Computed properties of CuFe5Se8 (F-43m)

This crystal was derived from CuCr5Se8 (F-43m; itself a constructed crystal) by replacing Cr by Fe.

How was it computed?
PBEsol: plane-wave DFT (GPAW), gave the structure
PET-OMat-S: machine-learned potential, relaxed for itself
MVS: meta-GGA DFT (VASP), at the PBEsol geometry

Computing times, on virtual CPUs of a shared Intel Xeon server
Method | k-points | One run
PBEsol (GPAW) | 5×5×5 | 2.5 min on 8 CPUs
r2SCAN (VASP) | 5×5×5 | not given
MVS (VASP) | 5×5×5 | not given
M06-SX (VASP) | 3×3×3 | not given
PET-OMat-S | n/a | under 1 s on 1 CPU
PBEsol+DMFT (w2dynamics) | 6×6×6 | not given
One run is the wall time to compute the 14-atom cell from scratch, at fixed geometry with those k-points, plus any analysis of its bands, orbitals and charges, which differs between methods. DMFT's k-points and times are for primitive cells, which can have fewer atoms, and one run covers its bands and all the iterations of its loop.

MVS is the meta-GGA “made very simple”, a forerunner of SCAN. The density of states is a broadened average over interpolated bands, and can be 20% or more from the value at the Fermi level itself. The spins were started parallel, and another order may lie lower. A review of the runs doubts the spin moment per atom from MVS (VASP) and M06-SX (VASP), as the run may have ended in a false, metastable or unconverged electronic or spin state.

Where are the atoms?
The crystal is cubic, F-43m (No. 216), with a = 9.818 Å. Its sites are Fe 4c (1/4, 1/4, 1/4), 16e (0.113, 0.113, 0.613); Cu 4a (0, 0, 0); Se 16e (0.124, 0.124, 0.376), 16e (0.138, 0.138, 0.862).

What is known of its stability?
At 0 K, PET-OMat-S finds no imaginary vibration at the zone centre.

What does the calculation predict?
Property | Method and value
Formation energy (eV/atom) | PET-OMat-S gives −0.194
Spin moment per atom (μB) | MVS gives 0.88
Volume per atom (Å³) | PET-OMat-S gives 18.11
Bulk modulus (GPa) | PET-OMat-S gives 62
Density of states within 0.4 eV of E_F (states/eV per atom) | MVS gives 0.89

The hybrid HSE06 in the program VASP has no result, as it failed a test of convergence. Dynamical mean-field theory (PBEsol+DMFT in w2dynamics; U = 6.6 eV and J = 0.82 eV on Fe d; a static U of 3 eV on Se p) describes the paramagnet at 600 K. Such results depend on U and J, and some true Mott insulators stay metals. The paramagnet is a Fermi liquid. It has a mass enhancement of 1.7 and no large unscreened d moment.